Relaxed structures: P41212 SiO2(001) on C2/c SrGeO3(10-1)

4 cells of SiO2(001) on 1 of SrGeO3(10-1), with [110] along [010]; the film is strained by +3.2% and −4.0% in the plane and −0.1% along its normal. The learned potential PET-MAD placed the film on the substrate, for up to three pairs of terminations. DFT then relaxed up to 6 Å on each side of the interface, with the rest of the substrate held and the rest of the film rigid, and the same atoms of each slab alone.

The interface (24 Ge, 160 O, 44 Si and 24 Sr atoms), relaxed in r2SCAN+rVV10:
252
Lattice="7.2284 0 0 0 13.4565 0 0 0 53.76" pbc="T T F"
O 2.701 3.587 7.375
O 0.887 10.297 7.376
Sr 1.647 1.735 8.52
Sr 1.971 8.466 8.524
Ge 3.21 4.61 8.615
Ge 0.399 11.334 8.614
O 4.993 4.684 8.903
O 5.847 11.419 8.911
O 2.81 6.244 9.016
O 0.81 12.968 9.004
O 6.716 2.321 9.142
O 4.133 9.049 9.137
Ge 6.03 3.668 9.938
Ge 4.813 10.395 9.94
Sr 5.494 0.265 10.065
O 2.51 3.733 10.083
Sr 5.349 6.991 10.062
O 1.106 10.461 10.081
O 2.961 1.074 10.683
O 0.655 7.802 10.683
O 6.78 4.888 10.891
O 4.06 11.611 10.894
O 5.05 2.774 11.171
O 5.793 9.5 11.172
Ge 3.271 2.663 11.291
Ge 0.344 9.392 11.29
Sr 1.723 5.704 11.556
Sr 1.89 12.432 11.554
O 4.278 6.532 12.128
O 6.565 13.261 12.128
O 2.931 3.456 12.772
O 0.683 10.186 12.77
Sr 5.456 4.34 13.274
Sr 5.387 11.068 13.274
Ge 6.877 0.681 13.569
Ge 3.966 7.41 13.569
O 1.442 0.591 13.721
O 2.172 7.319 13.721
O 0.438 5.17 13.911
O 3.176 11.898 13.911
O 6.527 2.285 14.062
O 4.316 9.014 14.062
Sr 1.807 3.048 14.874
Ge 1.121 6.412 14.874
O 4.713 6.412 14.874
Sr 1.807 9.776 14.874
Ge 2.493 13.14 14.874
O 6.129 13.14 14.874
O 4.316 3.811 15.685
O 6.527 10.539 15.685
O 3.176 0.926 15.836
O 0.438 7.654 15.836
O 2.172 5.506 16.027
O 1.442 12.234 16.027
Ge 3.966 5.415 16.178
Ge 6.877 12.143 16.178
Sr 5.387 1.756 16.473
Sr 5.456 8.484 16.473
O 0.677 2.599 17.012
O 2.937 9.327 17.012
O 4.291 6.315 17.609
O 6.552 13.043 17.609
Sr 1.841 0.43 18.147
Sr 1.773 7.158 18.147
Ge 0.352 3.499 18.442
Ge 3.263 10.227 18.442
O 5.786 3.408 18.594
O 5.057 10.136 18.594
O 4.052 1.26 18.785
O 6.79 7.988 18.785
O 0.702 5.103 18.935
O 2.913 11.831 18.935
O 1.099 2.502 19.747
Ge 4.736 2.502 19.747
Sr 5.421 5.866 19.747
O 2.515 9.23 19.747
Ge 6.107 9.23 19.747
Sr 5.421 12.594 19.747
O 2.913 6.628 20.558
O 0.702 13.357 20.558
O 4.052 3.744 20.709
O 6.79 10.472 20.709
O 5.786 1.595 20.9
O 5.057 8.323 20.9
Ge 0.352 1.504 21.051
Ge 3.263 8.233 21.051
Sr 1.841 4.574 21.346
Sr 1.773 11.302 21.346
O 6.494 5.449 21.862
O 4.336 12.103 21.95
O 2.863 9.124 22.447
O 0.674 2.392 22.488
Sr 5.58 10.018 22.948
Sr 5.297 3.181 23.01
Ge 6.872 6.303 23.295
O 1.407 6.089 23.42
Ge 3.95 12.946 23.406
O 2.165 12.902 23.497
O 4.327 1.113 23.835
O 3.089 3.963 23.822
O 0.512 10.746 23.771
O 6.628 7.889 23.908
O 6.039 5.309 24.558
Sr 1.884 8.671 24.558
Sr 1.794 1.857 24.709
Ge 2.384 5.258 24.691
Ge 1.165 12.021 24.733
O 4.597 12.036 24.804
O 4.419 9.392 24.912
O 6.49 2.649 25.404
O 3.127 6.607 25.401
O 0.347 13.308 25.488
Ge 6.761 4.275 25.801
O 1.251 4.569 25.91
Ge 3.945 10.697 25.932
O 2.228 11.132 25.871
Sr 5.385 0.574 26.131
Sr 5.135 7.406 26.053
O 3.165 1.834 26.775
O 5.821 4.998 27.135
O 3.32 9.147 27.089
O 5.022 11.351 27.237
Si 3.359 2.042 28.32
Si 5.676 4.258 28.585
Si 3.35 8.835 28.639
O 4.419 3.263 28.653
O 7.006 10.303 28.726
Si 5.484 10.894 28.723
O 7.136 3.592 28.787
O 4.01 7.341 28.835
O 4.168 0.718 28.882
O 2.035 2.185 29.28
O 1.9 8.832 29.356
O 4.406 9.851 29.351
O 5.493 5.394 29.709
O 5.531 12.168 29.707
Si 0.63 9.628 29.945
Si 0.74 2.85 29.963
Si 4.295 6.384 30.12
Si 4.353 13.184 30.137
O 2.983 12.391 30.45
O 2.954 5.567 30.46
O 6.862 1.843 30.597
O 6.806 8.602 30.612
O 1.165 10.635 31.088
O 1.199 3.806 31.187
O 4.763 7.189 31.431
O 4.821 0.467 31.486
Si 2.095 5.036 31.718
Si 2.108 11.808 31.676
Si 5.824 1.681 31.835
Si 5.775 8.382 31.832
O 4.864 2.934 32.183
O 1.105 6.208 32.218
O 4.842 9.63 32.216
O 1.107 12.956 32.211
O 3.057 11.341 32.911
O 3.059 4.629 32.955
O 6.696 1.364 33.145
O 6.668 8.046 33.125
Si 0.714 0.403 33.477
Si 4.328 3.768 33.477
Si 0.714 7.132 33.477
Si 4.328 10.496 33.477
O 1.972 1.31 33.921
O 5.587 4.674 33.921
O 1.972 8.038 33.921
O 5.587 11.402 33.921
O 3.873 2.893 34.754
O 0.259 6.257 34.754
O 3.873 9.621 34.754
O 0.259 12.985 34.754
Si 2.901 1.681 35.187
Si 6.516 5.045 35.187
Si 2.901 8.409 35.187
Si 6.516 11.773 35.187
O 3.86 0.461 35.626
O 0.246 3.825 35.626
O 3.86 7.189 35.626
O 0.246 10.553 35.626
O 1.967 2.054 36.449
O 5.582 5.418 36.449
O 1.967 8.782 36.449
O 5.582 12.146 36.449
Si 0.704 2.948 36.901
Si 4.318 6.313 36.901
Si 0.704 9.677 36.901
Si 4.318 13.041 36.901
O 6.675 2.04 37.344
O 3.061 5.404 37.344
O 6.675 8.769 37.344
O 3.061 12.133 37.344
O 4.775 0.459 38.178
O 1.161 3.823 38.178
O 4.775 7.187 38.178
O 1.161 10.551 38.178
Si 5.746 1.671 38.612
Si 2.132 5.035 38.612
Si 5.746 8.399 38.612
Si 2.132 11.763 38.612
O 4.786 2.888 39.051
O 1.172 6.253 39.051
O 4.786 9.617 39.051
O 1.172 12.981 39.051
O 6.679 1.298 39.875
O 3.065 4.662 39.875
O 6.679 8.027 39.875
O 3.065 11.391 39.875
Si 0.714 0.403 40.324
Si 4.328 3.768 40.324
Si 0.714 7.132 40.324
Si 4.328 10.496 40.324
O 1.972 1.31 40.769
O 5.587 4.674 40.769
O 1.972 8.038 40.769
O 5.587 11.402 40.769
O 3.887 2.881 41.601
O 0.273 6.245 41.601
O 3.887 9.609 41.601
O 0.273 12.973 41.601
Si 2.909 1.672 42.03
Si 6.523 5.036 42.03
Si 2.909 8.4 42.03
Si 6.523 11.764 42.03
O 3.83 0.426 42.473
O 0.216 3.79 42.473
O 3.83 7.154 42.473
O 0.216 10.518 42.473
O 2 2.078 43.302
O 5.615 5.442 43.302
O 2 8.806 43.302
O 5.615 12.17 43.302
Si 0.707 2.941 43.75
Si 4.321 6.305 43.75
Si 0.707 9.669 43.75
Si 4.321 13.033 43.75
O 6.699 2.012 44.21
O 3.084 5.376 44.21
O 6.699 8.741 44.21
O 3.084 12.105 44.21
O 4.81 0.488 44.997
O 1.196 3.853 44.997
O 4.81 7.217 44.997
O 1.196 10.581 44.997
Si 6.318 0.933 45.347
Si 2.703 4.298 45.347
Si 6.318 7.662 45.347
Si 2.703 11.026 45.347
O 0.036 0.38 46.381
O 3.65 3.744 46.381
O 0.036 7.108 46.381
O 3.65 10.472 46.381

The strained slab of P41212 SiO2(001) alone (88 O and 44 Si atoms), relaxed in r2SCAN+rVV10:
132
Lattice="7.2284 0 0 0 13.4565 0 0 0 33.6" pbc="T T F"
O 2.686 1.869 7.138
O 2.686 8.597 7.138
Si 3.339 1.717 8.49
Si 3.339 8.445 8.491
O 4.552 2.839 8.916
O 0.142 3.596 8.876
O 4.552 9.568 8.917
O 0.142 10.324 8.876
O 4.161 0.343 8.96
O 4.161 7.071 8.96
Si 5.838 3.538 9.444
Si 5.838 10.266 9.444
O 2.192 1.927 9.803
O 2.192 8.655 9.803
Si 0.976 2.885 10.088
O 5.509 4.982 10.059
Si 0.976 9.613 10.088
O 5.509 11.711 10.06
Si 4.423 6.183 10.237
Si 4.423 12.912 10.237
O 6.567 2.356 10.658
O 3.029 5.544 10.725
O 6.567 9.085 10.658
O 3.029 12.272 10.725
O 1.275 3.786 11.396
O 1.275 10.514 11.396
O 5.018 0.342 11.479
O 5.018 7.071 11.479
Si 2.127 5.041 11.935
Si 2.127 11.77 11.935
Si 5.742 1.673 11.952
Si 5.742 8.401 11.952
O 4.697 2.808 12.401
O 1.077 6.173 12.412
O 4.697 9.536 12.401
O 1.077 12.901 12.412
O 6.752 1.391 13.164
O 3.049 4.662 13.212
O 6.752 8.12 13.164
O 3.049 11.39 13.212
Si 0.684 0.382 13.658
Si 4.299 3.746 13.658
Si 0.684 7.11 13.658
Si 4.299 10.474 13.658
O 1.942 1.289 14.102
O 5.557 4.653 14.102
O 1.942 8.017 14.102
O 5.557 11.381 14.102
O 3.844 2.871 14.935
O 0.229 6.235 14.935
O 3.844 9.6 14.935
O 0.229 12.964 14.935
Si 2.872 1.659 15.368
Si 6.486 5.023 15.368
Si 2.872 8.387 15.368
Si 6.486 11.752 15.368
O 3.83 0.44 15.807
O 0.216 3.804 15.807
O 3.83 7.168 15.807
O 0.216 10.532 15.807
O 1.938 2.033 16.63
O 5.552 5.397 16.63
O 1.938 8.761 16.63
O 5.552 12.125 16.63
Si 0.674 2.927 17.082
Si 4.289 6.291 17.082
Si 0.674 9.655 17.082
Si 4.289 13.019 17.082
O 6.645 2.019 17.526
O 3.031 5.383 17.526
O 6.645 8.747 17.526
O 3.031 12.111 17.526
O 4.745 0.437 18.359
O 1.131 3.801 18.359
O 4.745 7.165 18.359
O 1.131 10.53 18.359
Si 5.716 1.649 18.793
Si 2.102 5.013 18.793
Si 5.716 8.378 18.793
Si 2.102 11.742 18.793
O 4.756 2.867 19.232
O 1.142 6.231 19.232
O 4.756 9.595 19.232
O 1.142 12.959 19.232
O 6.65 1.277 20.056
O 3.035 4.641 20.056
O 6.65 8.005 20.056
O 3.035 11.369 20.056
Si 0.684 0.382 20.505
Si 4.299 3.746 20.505
Si 0.684 7.11 20.505
Si 4.299 10.474 20.505
O 1.942 1.289 20.95
O 5.557 4.653 20.95
O 1.942 8.017 20.95
O 5.557 11.381 20.95
O 3.857 2.859 21.782
O 0.243 6.223 21.782
O 3.857 9.588 21.782
O 0.243 12.952 21.782
Si 2.879 1.65 22.211
Si 6.494 5.014 22.211
Si 2.879 8.379 22.211
Si 6.494 11.743 22.211
O 3.8 0.404 22.654
O 0.186 3.768 22.654
O 3.8 7.133 22.654
O 0.186 10.497 22.654
O 1.971 2.056 23.483
O 5.585 5.42 23.483
O 1.971 8.785 23.483
O 5.585 12.149 23.483
Si 0.677 2.919 23.931
Si 4.291 6.283 23.931
Si 0.677 9.648 23.931
Si 4.291 13.012 23.931
O 6.669 1.991 24.391
O 3.054 5.355 24.391
O 6.669 8.719 24.391
O 3.054 12.083 24.391
O 4.78 0.467 25.178
O 1.166 3.831 25.178
O 4.78 7.195 25.178
O 1.166 10.559 25.178
Si 6.288 0.912 25.528
Si 2.674 4.276 25.528
Si 6.288 7.64 25.528
Si 2.674 11.004 25.528
O 0.006 0.358 26.562
O 3.621 3.723 26.562
O 0.006 7.087 26.562
O 3.621 10.451 26.562

The interface (24 Ge, 160 O, 44 Si and 24 Sr atoms), relaxed in r2SCAN+rVV10:
252
Lattice="7.2284 0 0 0 13.4565 0 0 0 51.84" pbc="T T F"
O 2.701 3.587 6.668
O 0.887 10.297 6.67
Sr 1.647 1.735 7.813
Sr 1.971 8.466 7.817
Ge 3.21 4.61 7.908
Ge 0.399 11.334 7.907
O 4.993 4.684 8.196
O 5.847 11.419 8.205
O 2.81 6.244 8.309
O 0.81 12.968 8.297
O 6.716 2.321 8.435
O 4.133 9.049 8.431
Ge 6.03 3.668 9.231
Ge 4.813 10.395 9.233
Sr 5.494 0.265 9.358
O 2.51 3.733 9.377
Sr 5.349 6.991 9.355
O 1.106 10.461 9.374
O 2.961 1.074 9.976
O 0.655 7.802 9.976
O 6.78 4.888 10.184
O 4.06 11.611 10.188
O 5.05 2.774 10.464
O 5.793 9.5 10.465
Ge 3.271 2.663 10.584
Ge 0.344 9.392 10.583
Sr 1.723 5.704 10.849
Sr 1.89 12.432 10.848
O 4.278 6.532 11.421
O 6.565 13.261 11.421
O 2.931 3.456 12.065
O 0.683 10.186 12.063
Sr 5.456 4.34 12.568
Sr 5.387 11.068 12.568
Ge 6.877 0.681 12.863
Ge 3.966 7.41 12.863
O 1.442 0.591 13.014
O 2.172 7.319 13.014
O 0.438 5.17 13.205
O 3.176 11.898 13.205
O 6.527 2.285 13.355
O 4.316 9.014 13.355
Sr 1.807 3.048 14.167
Ge 1.121 6.412 14.167
O 4.713 6.412 14.167
Sr 1.807 9.776 14.167
Ge 2.493 13.14 14.167
O 6.129 13.14 14.167
O 4.316 3.811 14.979
O 6.527 10.539 14.979
O 3.176 0.926 15.129
O 0.438 7.654 15.129
O 2.172 5.506 15.32
O 1.442 12.234 15.32
Ge 3.966 5.415 15.472
Ge 6.877 12.143 15.472
Sr 5.387 1.756 15.767
Sr 5.456 8.484 15.767
O 0.677 2.599 16.305
O 2.937 9.327 16.305
O 4.291 6.315 16.902
O 6.552 13.043 16.902
Sr 1.841 0.43 17.441
Sr 1.773 7.158 17.441
Ge 0.352 3.499 17.736
Ge 3.263 10.227 17.736
O 5.786 3.408 17.887
O 5.057 10.136 17.887
O 4.052 1.26 18.078
O 6.79 7.988 18.078
O 0.702 5.103 18.229
O 2.913 11.831 18.229
O 1.099 2.502 19.04
Ge 4.736 2.502 19.04
Sr 5.421 5.866 19.04
O 2.515 9.23 19.04
Ge 6.107 9.23 19.04
Sr 5.421 12.594 19.04
O 2.913 6.628 19.852
O 0.702 13.357 19.852
O 4.052 3.744 20.002
O 6.79 10.472 20.002
O 5.786 1.595 20.193
O 5.057 8.323 20.193
Ge 0.352 1.504 20.345
Ge 3.263 8.233 20.345
Sr 1.841 4.574 20.64
Sr 1.773 11.302 20.64
O 4.302 12.194 21.135
O 6.532 5.402 21.22
O 0.767 2.405 21.729
O 2.933 9.109 21.789
Sr 5.268 3.307 22.256
Sr 5.534 9.898 22.294
Ge 3.958 13.039 22.582
Ge 6.92 6.224 22.687
O 2.184 12.872 22.726
O 1.471 6.141 22.809
O 6.573 7.851 23.147
O 0.479 10.74 23.055
O 4.237 1.16 23.204
O 3.117 4.001 23.166
Sr 1.742 1.939 23.829
O 4.773 12.004 23.814
O 6.222 5.292 24.035
Sr 1.797 8.608 24.039
Ge 1.192 12.003 23.962
Ge 2.441 5.293 24.094
O 6.503 2.637 24.181
O 4.377 9.362 24.7
O 3.24 6.604 24.833
O 0.498 13.328 24.77
Ge 4.04 10.981 25.058
O 2.307 11.174 25.1
Ge 6.838 3.975 25.215
O 1.33 4.435 25.229
Sr 5.71 0.725 25.387
Sr 5.485 7.331 25.435
O 0.401 8.701 26.199
O 5.591 4.624 26.37
O 4.824 11.817 26.39
O 0.049 2.531 26.546
Si 0.576 9.363 27.622
O 6.612 10.487 27.907
Si 5.441 11.571 27.87
Si 0.523 2.812 28.043
Si 5.617 4.874 27.963
O 2.075 9.985 27.964
O 6.012 6.448 28.113
O 2.094 3.215 28.165
O 6.071 13.042 28.175
O 6.758 3.966 28.662
O 4.172 4.701 28.656
O 0.402 8.33 28.889
O 4.193 11.308 28.858
O 0.395 1.504 28.986
Si 2.874 4.024 29.329
Si 2.767 10.648 29.273
Si 6.442 0.527 29.444
Si 6.463 7.367 29.388
O 5.11 1.367 29.79
O 5.146 8.203 29.797
O 1.68 11.708 29.846
O 1.798 5.063 29.932
O 3.144 9.698 30.531
O 3.356 3.113 30.574
O 6.948 6.473 30.639
O 6.924 13.159 30.733
Si 4.214 8.607 31.049
Si 4.25 1.87 31.06
Si 0.702 5.274 31.109
Si 0.706 11.954 31.112
O 3.253 0.696 31.534
O 6.974 4.037 31.532
O 3.309 7.363 31.52
O 6.978 10.718 31.507
O 5.219 2.253 32.295
O 5.158 9.056 32.29
O 1.553 5.634 32.43
O 1.603 12.306 32.4
Si 6.466 3.15 32.797
Si 2.852 6.514 32.797
Si 6.466 9.878 32.797
Si 2.852 13.242 32.797
O 0.496 2.243 33.241
O 4.11 5.607 33.241
O 0.496 8.971 33.241
O 4.11 12.335 33.241
O 2.397 0.66 34.074
O 6.011 4.024 34.074
O 2.397 7.388 34.074
O 6.011 10.753 34.074
Si 1.425 1.872 34.507
Si 5.039 5.236 34.507
Si 1.425 8.601 34.507
Si 5.039 11.965 34.507
O 2.383 3.092 34.946
O 5.997 6.456 34.946
O 2.383 9.82 34.946
O 5.997 13.184 34.946
O 0.491 1.499 35.769
O 4.105 4.863 35.769
O 0.491 8.227 35.769
O 4.105 11.591 35.769
Si 6.456 0.605 36.221
Si 2.842 3.969 36.221
Si 6.456 7.333 36.221
Si 2.842 10.697 36.221
O 5.198 1.513 36.664
O 1.584 4.877 36.664
O 5.198 8.241 36.664
O 1.584 11.605 36.664
O 3.298 3.095 37.498
O 6.912 6.459 37.498
O 3.298 9.823 37.498
O 6.912 13.187 37.498
Si 4.27 1.882 37.931
Si 0.655 5.246 37.931
Si 4.27 8.611 37.931
Si 0.655 11.975 37.931
O 3.309 0.665 38.371
O 6.923 4.029 38.371
O 3.309 7.393 38.371
O 6.923 10.757 38.371
O 5.203 2.255 39.194
O 1.589 5.619 39.194
O 5.203 8.983 39.194
O 1.589 12.347 39.194
Si 6.466 3.15 39.644
Si 2.852 6.514 39.644
Si 6.466 9.878 39.644
Si 2.852 13.242 39.644
O 0.496 2.243 40.089
O 4.11 5.607 40.089
O 0.496 8.971 40.089
O 4.11 12.335 40.089
O 2.422 0.68 40.921
O 6.036 4.045 40.921
O 2.422 7.409 40.921
O 6.036 10.773 40.921
Si 1.433 1.884 41.349
Si 5.047 5.248 41.349
Si 1.433 8.613 41.349
Si 5.047 11.977 41.349
O 2.353 3.144 41.764
O 5.968 6.508 41.764
O 2.353 9.872 41.764
O 5.968 13.236 41.764
O 0.537 1.469 42.625
O 4.151 4.833 42.625
O 0.537 8.197 42.625
O 4.151 11.561 42.625
Si 6.482 0.604 43.062
Si 2.867 3.968 43.062
Si 6.482 7.332 43.062
Si 2.867 10.696 43.062
O 5.29 1.58 43.552
O 1.676 4.944 43.552
O 5.29 8.309 43.552
O 1.676 11.673 43.552
O 3.235 2.943 44.259
O 6.849 6.307 44.259
O 3.235 9.671 44.259
O 6.849 13.036 44.259
Si 3.955 1.526 44.443
Si 0.341 4.89 44.443
Si 3.955 8.254 44.443
Si 0.341 11.618 44.443
O 3.392 0.326 45.171
O 7.007 3.69 45.171
O 3.392 7.054 45.171
O 7.007 10.418 45.171

The strained slab of P41212 SiO2(001) alone (88 O and 44 Si atoms), relaxed in r2SCAN+rVV10:
132
Lattice="7.2284 0 0 0 13.4565 0 0 0 33.6" pbc="T T F"
O 0.684 8.491 7.182
O 6.305 3.664 8.239
Si 0.589 8.903 8.635
O 6.398 9.906 8.926
O 1.834 9.747 9.329
Si 7.185 2.88 9.406
Si 5.433 4.472 9.409
O 7.082 1.277 9.538
O 1.544 3.126 9.475
O 3.832 4.302 9.455
Si 5.508 11.029 9.458
O 5.726 6.031 9.573
O 3.973 11.058 9.734
O 6.152 12.422 9.734
O 0.339 7.856 9.88
Si 2.63 3.846 10.432
Si 2.625 10.453 10.485
Si 6.367 0.321 10.605
O 6.247 3.602 10.57
Si 6.37 7.11 10.588
O 5.192 8.138 11.044
O 4.998 0.993 11.077
O 1.689 11.606 11.124
O 1.777 4.991 11.191
O 3.314 2.952 11.599
O 3.246 9.684 11.765
O 6.928 6.429 11.947
O 7.197 13.334 11.918
Si 4.232 1.802 12.25
Si 4.266 8.547 12.294
Si 0.714 5.261 12.39
Si 0.747 11.981 12.381
O 3.191 0.725 12.845
O 3.321 7.354 12.8
O 6.916 10.817 12.8
O 7.048 4.042 12.898
O 5.218 2.301 13.441
O 5.191 9.031 13.539
O 1.569 5.643 13.698
O 1.628 12.261 13.691
Si 6.46 3.147 14.08
Si 2.846 6.511 14.08
Si 6.46 9.875 14.08
Si 2.846 13.239 14.08
O 0.49 2.24 14.524
O 4.104 5.604 14.524
O 0.49 8.969 14.524
O 4.104 12.333 14.524
O 2.391 0.658 15.357
O 6.006 4.022 15.357
O 2.391 7.386 15.357
O 6.006 10.75 15.357
Si 1.419 1.87 15.79
Si 5.034 5.234 15.79
Si 1.419 8.598 15.79
Si 5.034 11.962 15.79
O 2.378 3.09 16.229
O 5.992 6.454 16.229
O 2.378 9.818 16.229
O 5.992 13.182 16.229
O 0.485 1.496 17.052
O 4.099 4.86 17.052
O 0.485 8.225 17.052
O 4.099 11.589 17.052
Si 6.45 0.602 17.504
Si 2.836 3.966 17.504
Si 6.45 7.33 17.504
Si 2.836 10.694 17.504
O 5.193 1.51 17.948
O 1.579 4.874 17.948
O 5.193 8.238 17.948
O 1.579 11.602 17.948
O 3.293 3.092 18.781
O 6.907 6.456 18.781
O 3.293 9.82 18.781
O 6.907 13.184 18.781
Si 4.264 1.88 19.215
Si 0.65 5.244 19.215
Si 4.264 8.608 19.215
Si 0.65 11.972 19.215
O 3.304 0.662 19.654
O 6.918 4.026 19.654
O 3.304 7.39 19.654
O 6.918 10.754 19.654
O 5.197 2.252 20.478
O 1.583 5.616 20.478
O 5.197 8.98 20.478
O 1.583 12.345 20.478
Si 6.46 3.147 20.927
Si 2.846 6.511 20.927
Si 6.46 9.875 20.927
Si 2.846 13.239 20.927
O 0.49 2.24 21.372
O 4.104 5.604 21.372
O 0.49 8.969 21.372
O 4.104 12.333 21.372
O 2.417 0.678 22.204
O 6.031 4.042 22.204
O 2.417 7.406 22.204
O 6.031 10.77 22.204
Si 1.428 1.882 22.632
Si 5.042 5.246 22.632
Si 1.428 8.61 22.632
Si 5.042 11.974 22.632
O 2.348 3.141 23.047
O 5.962 6.505 23.047
O 2.348 9.869 23.047
O 5.962 13.233 23.047
O 0.531 1.466 23.908
O 4.146 4.83 23.908
O 0.531 8.194 23.908
O 4.146 11.558 23.908
Si 6.476 0.601 24.346
Si 2.862 3.965 24.346
Si 6.476 7.329 24.346
Si 2.862 10.693 24.346
O 5.285 1.578 24.835
O 1.671 4.942 24.835
O 5.285 8.306 24.835
O 1.671 11.67 24.835
O 3.229 2.941 25.542
O 6.844 6.305 25.542
O 3.229 9.669 25.542
O 6.844 13.033 25.542
Si 3.949 1.523 25.726
Si 0.335 4.887 25.726
Si 3.949 8.252 25.726
Si 0.335 11.616 25.726
O 3.387 0.323 26.454
O 7.001 3.687 26.454
O 3.387 7.051 26.454
O 7.001 10.415 26.454
